Monoclinic Ca2Sc3S6 from first principles

The starting structure is a guess, made by putting other elements into another crystal's structure, and relaxing or resizing it with learned potentials.

We optimised the atoms and lattice with plane-wave r2SCAN in our DFT code, keeping the symmetry. For comparison we relaxed it with the hybrid HSE06 (our DFT code) and PBEsol (our DFT code).

Computing times, on virtual CPUs of a shared AMD EPYC server
Method | k-points | One run
r2SCAN (our DFT code) | 6×6×5 | 70 s on 1 CPU
PBEsol (our DFT code) | 6×6×5 | 36 s on 1 CPU
v2-sregTM (VASP) | 6×6×5 | not given
r2SCAN+D3(BJ)-ATM (our DFT code) | 6×6×5 | 44 s on 1 CPU
HSE06 (our DFT code) | 6×6×5 | 57 s on 6 CPUs
HISS (our DFT code) | 6×6×5 | 74 s on 6 CPUs
One run is the wall time to compute the 11-atom cell from scratch, at fixed geometry with those k-points, plus any analysis of its bands, orbitals and charges, which differs between methods.

The formation energy's elemental references include the S8 molecule. HSE06 tends to make a metal's bands too wide and its moments too large, so a GGA is often nearer to measurement. The density of states is a broadened average over interpolated bands, and can be 20% or more from the value at the Fermi level itself.

The crystal is monoclinic (C2/m). Its primitive cell in extended XYZ format, in Å:
11
Lattice="3.2484 -5.6229 0.0015 3.2484 5.6229 0.0015 -2.1626 0 6.4579" pbc="T T T"
S 1.071 0 1.77
S 3.263 0 4.691
S -0.006 1.886 4.686
S 4.34 -1.886 1.775
S 4.34 1.886 1.775
S -0.006 -1.886 4.686
Ca 3.248 -3.745 0.002
Ca 3.248 3.745 0.002
Sc -1.081 0 3.229
Sc 2.167 -1.861 3.23
Sc 2.167 1.861 3.23

Property | Method and value
Formation energy (eV/atom) | r2SCAN gives −2.328, HSE06 gives −2.220, PBEsol gives −2.101
Volume per atom (Å³) | r2SCAN gives 21.45, HSE06 gives 21.36, PBEsol gives 20.68
Bulk modulus (GPa) | r2SCAN gives 67, PBEsol gives 67
Density of states within 0.4 eV of E_F (states/eV per atom) | r2SCAN gives 0.31, HSE06 gives 0.26, PBEsol gives 0.29
Shear modulus (GPa) | r2SCAN gives 46, PBEsol gives 45
Debye temperature from elasticity (K) | r2SCAN gives 475, PBEsol gives 467

It has no band gap in r2SCAN, and the states at the Fermi level are mainly Sc d. It has none in HSE06 or HISS either.

At 0 K, PBEsol finds no imaginary vibration at the zone centre.